Relaxed crystal structures

SiB2O5 (Pbam), relaxed in r2SCAN:
{"group": "Pbam", "cell": {"a": 6.752, "b": 6.978, "c": 2.574}, "sites": [["Si", "2a", 0, 0, 0], ["B", "4h", 0.1332, 0.3544, 0.5], ["O", "2d", 0, 0.5, 0.5], ["O", "4g", 0.1206, 0.2344, 0], ["O", "4h", 0.1532, 0.9265, 0.5]]}

TiB2O5 (P21/c), relaxed in r2SCAN:
{"group": "P2_1/c", "cell": {"a": 4.26, "b": 6.775, "c": 8.794, "beta": 89.77}, "sites": [["Ti", "4e", 1.0002, 0.1013, 0.332], ["B", "4e", 0.472, 0.2729, 0.073], ["B", "4e", 0.539, 0.4143, 0.3268], ["O", "4e", 0.2198, 0.4046, 0.0273], ["O", "4e", 0.654, 0.2733, 0.4375], ["O", "4e", 0.6987, 0.3491, 0.1849], ["O", "4e", 0.3206, 0.1074, 0.1527], ["O", "4e", 0.2059, 0.4166, 0.3148]]}

Al2SiO5 (I41/amd), relaxed in r2SCAN:
{"group": "I4_1/amd", "origin": 2, "cell": {"a": 5.151, "c": 11.999}, "sites": [["Al", "8c", 0, 0, 0], ["Si", "4b", 0, 0.25, 0.375], ["O", "4a", 0, 0.75, 0.125], ["O", "16h", 0, 0.0135, 0.6974]]}

Ga2SiO5 (P-1), relaxed in r2SCAN:
{"group": "P-1", "cell": {"a": 7.312, "b": 8.048, "c": 5.786, "alpha": 90.02, "beta": 101.07, "gamma": 105.87}, "sites": [["Ga", "2i", 0.3332, 0.7047, 0.4609], ["Ga", "2i", 0.3003, 0.6999, 0.952], ["Ga", "2i", 0.1028, 0.3829, 0.6392], ["Ga", "2i", 0.1188, 0.9252, 0.173], ["Si", "2i", 0.2961, 0.0639, 0.7094], ["Si", "2i", 0.2892, 0.3323, 0.1877], ["O", "2i", 0.1105, 0.1539, 0.1308], ["O", "2i", 0.1264, 0.6893, 0.1847], ["O", "2i", 0.2762, 0.4517, 0.9605], ["O", "2i", 0.2864, 0.9404, 0.933], ["O", "2i", 0.1106, 0.1467, 0.6674], ["O", "2i", 0.1246, 0.6292, 0.641], ["O", "2i", 0.2843, 0.4418, 0.4225], ["O", "2i", 0.2952, 0.9508, 0.4768], ["O", "2i", 0.4937, 0.2762, 0.2402], ["O", "2i", 0.4945, 0.2275, 0.7566]]}
